Relaxed structures: I-42m Cu2CdSiTe4(001) on Fd-3m C(100)

2 cells of Cu2CdSiTe4(001) on 13 of C(100), with [110] along [015]; the film is strained by +4.8% and +4.8% in the plane and −6.9% along its normal. The learned potential PET-MAD placed the film on the substrate, for up to three pairs of terminations. DFT then relaxed up to 6 Å on each side of the interface, with the rest of the substrate held and the rest of the film rigid, and the same atoms of each slab alone.

The interface (208 C, 8 Cd, 16 Cu, 26 H, 8 Si and 32 Te atoms), relaxed in r2SCAN+rVV10:
298
Lattice="-7.5494 -5.0329 0 5.0329 -7.5494 0 0 0 50.4" pbc="T T F"
H -2.762 -11.323 7.436
H -2.762 -8.806 7.436
H -0.246 -8.806 7.436
H 2.271 -8.806 7.436
H -5.279 -6.29 7.436
H -2.762 -6.29 7.436
H -0.246 -6.29 7.436
H 2.271 -6.29 7.436
H -5.279 -3.773 7.436
H -2.762 -3.773 7.436
H -0.246 -3.773 7.436
H 2.271 -3.773 7.436
H -0.246 -1.257 7.436
H -1.362 -11.327 8.201
H -3.878 -8.81 8.201
H -1.362 -8.81 8.201
H 1.155 -8.81 8.201
H -6.395 -6.294 8.201
H -3.878 -6.294 8.201
H -1.362 -6.294 8.201
H 1.155 -6.294 8.201
H 3.671 -6.294 8.201
H -3.878 -3.777 8.201
H -1.362 -3.777 8.201
H 1.155 -3.777 8.201
H -1.362 -1.261 8.201
C -2.368 -11.323 8.453
C -4.884 -8.807 8.453
C -2.368 -8.807 8.453
C 0.149 -8.807 8.453
C 2.665 -8.807 8.453
C -4.884 -6.29 8.453
C -2.368 -6.29 8.453
C 0.149 -6.29 8.453
C 2.665 -6.29 8.453
C -4.884 -3.774 8.453
C -2.368 -3.774 8.453
C 0.148 -3.774 8.453
C 0.149 -1.257 8.453
C -2.522 -10.065 9.288
C -0.005 -10.065 9.288
C -5.038 -7.549 9.288
C -2.522 -7.549 9.288
C -0.005 -7.549 9.288
C 2.511 -7.549 9.288
C 5.028 -7.549 9.288
C -5.038 -5.032 9.288
C -2.522 -5.032 9.288
C -0.005 -5.032 9.288
C 2.511 -5.032 9.288
C -2.522 -2.516 9.288
C -0.005 -2.516 9.288
C -3.776 -10.065 10.187
C -1.26 -10.065 10.187
C 1.257 -10.065 10.187
C -3.776 -7.549 10.187
C -1.26 -7.549 10.187
C 1.257 -7.549 10.187
C 3.773 -7.549 10.187
C -6.293 -5.032 10.187
C -3.776 -5.032 10.187
C -1.26 -5.032 10.187
C 1.257 -5.032 10.187
C -1.26 -2.516 10.187
C 1.257 -2.516 10.187
C -1.258 -11.324 11.07
C -3.774 -8.808 11.07
C -1.258 -8.808 11.07
C 1.259 -8.808 11.07
C -6.291 -6.291 11.07
C -3.774 -6.291 11.07
C -1.258 -6.291 11.07
C 1.259 -6.291 11.07
C 3.775 -6.291 11.07
C -3.774 -3.775 11.07
C -1.258 -3.775 11.07
C 1.259 -3.775 11.07
C -1.258 -1.258 11.07
C -2.516 -11.324 11.958
C -2.516 -8.808 11.958
C 0 -8.808 11.958
C 2.516 -8.808 11.958
C -5.033 -6.292 11.958
C -2.516 -6.292 11.958
C 0 -6.292 11.958
C 2.516 -6.291 11.958
C -5.033 -3.775 11.958
C -2.517 -3.775 11.958
C 0 -3.775 11.958
C 2.516 -3.775 11.958
C 0 -1.259 11.958
C -2.516 -10.066 12.844
C 0 -10.066 12.844
C -5.033 -7.549 12.844
C -2.516 -7.549 12.844
C 0 -7.549 12.844
C 2.517 -7.549 12.844
C -5.033 -5.033 12.844
C -2.516 -5.033 12.844
C 0 -5.033 12.844
C 2.517 -5.033 12.844
C -2.516 -2.517 12.844
C 0 -2.517 12.844
C 0 0 12.844
C -3.775 -10.066 13.734
C -1.258 -10.066 13.734
C -3.775 -7.549 13.734
C -1.258 -7.549 13.734
C 1.258 -7.549 13.734
C 3.775 -7.549 13.734
C -6.291 -5.033 13.734
C -3.775 -5.033 13.734
C -1.258 -5.033 13.734
C 1.258 -5.033 13.734
C -3.775 -2.516 13.734
C -1.258 -2.517 13.734
C 1.258 -2.517 13.734
C -1.258 -11.324 14.623
C -3.775 -8.808 14.623
C -1.258 -8.808 14.623
C 1.258 -8.808 14.623
C -6.291 -6.291 14.623
C -3.775 -6.291 14.623
C -1.258 -6.291 14.623
C 1.258 -6.291 14.623
C 3.775 -6.291 14.623
C -3.775 -3.775 14.623
C -1.258 -3.775 14.623
C 1.258 -3.775 14.623
C -1.258 -1.258 14.623
C -2.516 -11.324 15.513
C -2.517 -8.808 15.513
C 0 -8.808 15.513
C 2.517 -8.808 15.513
C -5.033 -6.291 15.513
C -2.516 -6.291 15.513
C 0 -6.291 15.513
C 2.517 -6.291 15.513
C -5.033 -3.775 15.513
C -2.516 -3.775 15.513
C 0 -3.775 15.513
C 2.517 -3.775 15.513
C 0 -1.258 15.513
C -2.516 -10.066 16.403
C 0 -10.066 16.403
C -5.033 -7.549 16.403
C -2.516 -7.549 16.403
C 0 -7.549 16.403
C 2.517 -7.549 16.403
C -5.033 -5.033 16.403
C -2.516 -5.033 16.403
C 0 -5.033 16.403
C 2.517 -5.033 16.403
C -2.516 -2.517 16.403
C 0 -2.517 16.403
C 0 0 16.403
C -3.775 -10.066 17.293
C -1.258 -10.066 17.293
C -3.775 -7.549 17.293
C -1.258 -7.549 17.293
C 1.258 -7.549 17.293
C 3.775 -7.549 17.293
C -6.291 -5.033 17.293
C -3.775 -5.033 17.293
C -1.258 -5.033 17.293
C 1.258 -5.033 17.293
C -3.775 -2.516 17.293
C -1.258 -2.517 17.293
C 1.258 -2.517 17.293
C -1.256 -11.329 18.171
C -3.78 -8.804 18.187
C -1.252 -8.809 18.17
C 1.26 -8.809 18.204
C -6.283 -6.291 18.172
C -3.777 -6.292 18.202
C -1.262 -6.29 18.168
C 1.269 -6.296 18.178
C 3.765 -6.283 18.186
C -3.771 -3.776 18.187
C -1.262 -3.769 18.174
C 1.263 -3.78 18.186
C -1.272 -1.257 18.175
C -2.518 -11.304 19.035
C -2.51 -8.797 19.041
C 0.004 -6.3 19.022
C -0.002 -3.79 19.036
C -0.002 -1.25 18.999
C -0.003 -8.822 19.076
C 2.515 -8.801 19.134
C -5.037 -6.3 19.118
C -2.509 -6.281 19.083
C 2.512 -6.293 19.123
C -5.028 -3.816 19.074
C 2.517 -3.774 19.122
C -2.515 -3.745 19.091
C -0.001 -2.495 19.845
C -0.011 -10.159 19.945
C -2.5 -10.011 19.921
C -2.495 -7.587 19.942
C -0.011 -7.494 19.925
C 5.025 -7.543 19.851
C -0.011 -5.104 19.907
C -5.046 -7.541 20.045
C -5.039 -5.061 20.03
C -2.511 -4.966 19.962
C 2.51 -5.032 20.025
C 2.525 -7.556 20.061
C -2.507 -2.499 20.061
C -1.261 -10.084 20.847
C -6.391 -5.044 20.821
C -1.255 -5.034 20.837
C -3.709 -10.054 20.882
C -3.703 -7.554 20.911
C -1.252 -7.543 20.856
C 1.202 -7.526 20.937
C 3.869 -7.535 20.861
C 1.204 -5.058 20.909
C -3.725 -5.03 20.931
C -1.161 -2.495 20.856
C 1.18 -2.492 20.883
C -3.827 -2.559 20.958
C 0.681 -8.817 21.54
C -0.723 -3.77 21.54
C 0.689 -3.77 21.519
C -1.706 -11.335 21.625
C -0.754 -8.821 21.579
C 0.817 -1.233 21.647
C -3.345 -11.313 21.679
C -3.704 -8.811 21.684
C -3.331 -6.296 21.719
C -1.639 -6.286 21.667
C -0.765 -1.243 21.657
C 1.25 -6.279 21.829
C -3.736 -3.808 21.863
Cu 2.845 -6.26 23.121
Te -5.441 -4.126 23.342
Te -0.254 -6.132 23.375
Cu -2.555 -3.982 23.546
Si -3.717 -6.167 23.607
Te -3.624 -8.852 23.716
Te -1.698 -1.44 23.671
Cd -0.65 -8.861 24.114
Si 2.487 -6.819 25.243
Cd 0.081 -2.838 25.579
Te -1.958 -4.585 26.216
Te -5.121 -6.812 26.384
Te 0.86 -8.315 26.501
Te -3.132 -11.008 26.58
Cu -4.273 -8.992 27.691
Cu -0.498 -6.476 27.695
Cu -6.789 -5.218 27.695
Cu -3.015 -2.701 27.691
Te -2.267 -7.907 28.924
Te 1.28 -5.057 28.927
Te -5.011 -3.799 28.927
Te -1.009 -1.616 28.924
Si -1.125 -9.627 30.435
Cd 2.65 -7.113 30.441
Cd -3.641 -5.855 30.441
Si 0.134 -3.336 30.435
Te -2.848 -10.767 31.945
Te 0.59 -8.479 31.946
Te -5.702 -7.221 31.946
Te -1.59 -4.476 31.945
Cu -4.273 -8.992 33.182
Cu -0.499 -6.476 33.179
Cu -6.79 -5.217 33.179
Cu -3.014 -2.701 33.182
Te -2.494 -7.573 34.415
Te 1.508 -5.391 34.412
Te -4.784 -4.132 34.412
Te -1.236 -1.282 34.415
Cd -1.125 -9.63 35.928
Si 2.65 -7.111 35.922
Si -3.641 -5.853 35.922
Cd 0.134 -3.338 35.928
Te -3.185 -10.996 37.433
Te 0.927 -8.251 37.433
Te -5.365 -6.993 37.433
Te -1.927 -4.705 37.433
Cu -4.273 -8.992 38.666
Cu -0.498 -6.476 38.67
Cu -6.789 -5.218 38.67
Cu -3.015 -2.701 38.666
Te -2.269 -7.895 39.897
Te 1.277 -5.061 39.897
Te -5.014 -3.803 39.897
Te -1.01 -1.604 39.897
Si -1.128 -9.626 41.405
Si 0.13 -3.334 41.405
Cd 2.643 -7.111 41.475
Cd -3.649 -5.853 41.475
Cu -0.51 -6.488 42.895
Cu -6.801 -5.23 42.895
Te -2.892 -10.622 42.958
Te 0.628 -8.638 42.963
Te -5.663 -7.38 42.963
Te -1.633 -4.331 42.958

The strained slab of I-42m Cu2CdSiTe4(001) alone (8 Cd, 16 Cu, 8 Si and 32 Te atoms), relaxed in r2SCAN+rVV10:
64
Lattice="-7.5494 -5.0329 0 5.0329 -7.5494 0 0 0 33.6" pbc="T T F"
Te -2.646 -7.637 6.98
Te 1.505 -5.503 7.006
Te -4.776 -4.239 7.011
Te -1.385 -1.342 6.982
Cu -3.889 -9.568 8.034
Cu -2.627 -3.264 8.054
Cd -1.189 -9.764 8.467
Si 2.479 -7.271 8.523
Si -3.814 -6.017 8.524
Cd 0.071 -3.475 8.467
Te -3.369 -11.157 10.09
Te 0.759 -8.399 10.079
Te -5.534 -7.142 10.08
Te -2.113 -4.869 10.091
Cu -4.407 -9.123 11.311
Cu -0.632 -6.607 11.315
Cu -6.923 -5.349 11.315
Cu -3.149 -2.832 11.311
Te -2.401 -8.038 12.544
Te 1.147 -5.188 12.547
Te -5.144 -3.93 12.547
Te -1.143 -1.747 12.544
Si -1.259 -9.758 14.055
Cd 2.516 -7.244 14.06
Cd -3.775 -5.986 14.06
Si 0 -3.467 14.055
Te -2.982 -10.899 15.565
Te 0.456 -8.611 15.566
Te -5.835 -7.353 15.566
Te -1.724 -4.607 15.565
Cu -4.407 -9.124 16.802
Cu -0.633 -6.607 16.799
Cu -6.924 -5.348 16.799
Cu -3.148 -2.833 16.802
Te -2.628 -7.705 18.035
Te 1.374 -5.522 18.032
Te -4.917 -4.264 18.032
Te -1.37 -1.413 18.035
Cd -1.258 -9.761 19.548
Si 2.516 -7.242 19.543
Si -3.775 -5.984 19.543
Cd 0 -3.47 19.548
Te -3.319 -11.127 21.053
Te 0.793 -8.382 21.053
Te -5.498 -7.124 21.053
Te -2.061 -4.836 21.053
Cu -4.407 -9.123 22.287
Cu -0.632 -6.607 22.29
Cu -6.923 -5.349 22.29
Cu -3.149 -2.832 22.287
Te -2.402 -8.026 23.517
Te 1.143 -5.193 23.517
Te -5.148 -3.934 23.517
Te -1.144 -1.735 23.517
Si -1.262 -9.757 25.026
Si -0.004 -3.466 25.026
Cd 2.509 -7.242 25.095
Cd -3.782 -5.984 25.095
Cu -0.644 -6.619 26.515
Cu -6.935 -5.361 26.515
Te -3.026 -10.753 26.578
Te 0.495 -8.769 26.583
Te -5.797 -7.511 26.583
Te -1.767 -4.462 26.578
